Computed properties of Y3PdZn3Ge2 (P-62m)

The starting structure is a guess, made by putting other elements into another crystal's structure, and relaxing or resizing it with learned potentials.

Method
r2SCAN: meta-GGA DFT (our DFT code), gave the structure
HSE06: hybrid DFT (our DFT code), at the r2SCAN geometry
PBEsol: plane-wave DFT (our DFT code), relaxed for itself
PET-OMat-S: machine-learned potential, relaxed for itself

Computing times, on virtual CPUs of a shared AMD EPYC server
Method | k-points | One run
r2SCAN (our DFT code) | 5×5×7 | 41 s on 1 CPU
r2SCAN (VASP) | 5×5×7 | not given
PBEsol (our DFT code) | 5×5×7 | 29 s on 1 CPU
v2-sregTM (VASP) | 5×5×7 | not given
r2SCAN+D3(BJ) (our DFT code) | 5×5×7 | 36 s on 1 CPU
HSE06 (our DFT code) | 5×5×7 | 2.2 min on 6 CPUs
PET-OMat-S | n/a | under 1 s on 1 CPU
One run is the wall time to compute the 9-atom cell from scratch, at fixed geometry with those k-points, plus any analysis of its bands, orbitals and charges, which differs between methods.

HSE06 tends to make a metal's bands too wide and its moments too large, so a GGA is often nearer to measurement. The density of states is a broadened average over interpolated bands, and can be 20% or more from the value at the Fermi level itself.

Properties
Formation energy (eV/atom): r2SCAN gives −0.823, PBEsol gives −0.788, PET-OMat-S gives −0.752
Volume per atom (Å³): r2SCAN gives 19.57, PBEsol gives 18.96, PET-OMat-S gives 19.94
Bulk modulus (GPa): PBEsol gives 93, PET-OMat-S gives 79
Density of states at E_F (states/eV per atom): r2SCAN gives 0.35, HSE06 gives 0.28, PBEsol gives 0.41
Shear modulus (GPa): PBEsol gives 51, PET-OMat-S gives 43
Debye temperature from elasticity (K): PBEsol gives 335, PET-OMat-S gives 311
Highest phonon at Γ (cm⁻¹): PBEsol gives 220, PET-OMat-S gives 197

It has no band gap in r2SCAN. It has none in HSE06 either.

Stability
At 0 K, PBEsol finds no imaginary vibration at the zone centre.

Structure
{"space_group": "P-62m (No. 189)", "abc_angstrom": [6.941, 6.941, 4.22], "angles": [90, 90, 120], "sites": [["Zn", "3g", 0, 0.7647, 0.5], ["Ge", "2d", 0.3333, 0.6667, 0.5], ["Y", "3f", 0, 0.4143, 0], ["Pd", "1a", 0, 0, 0]]}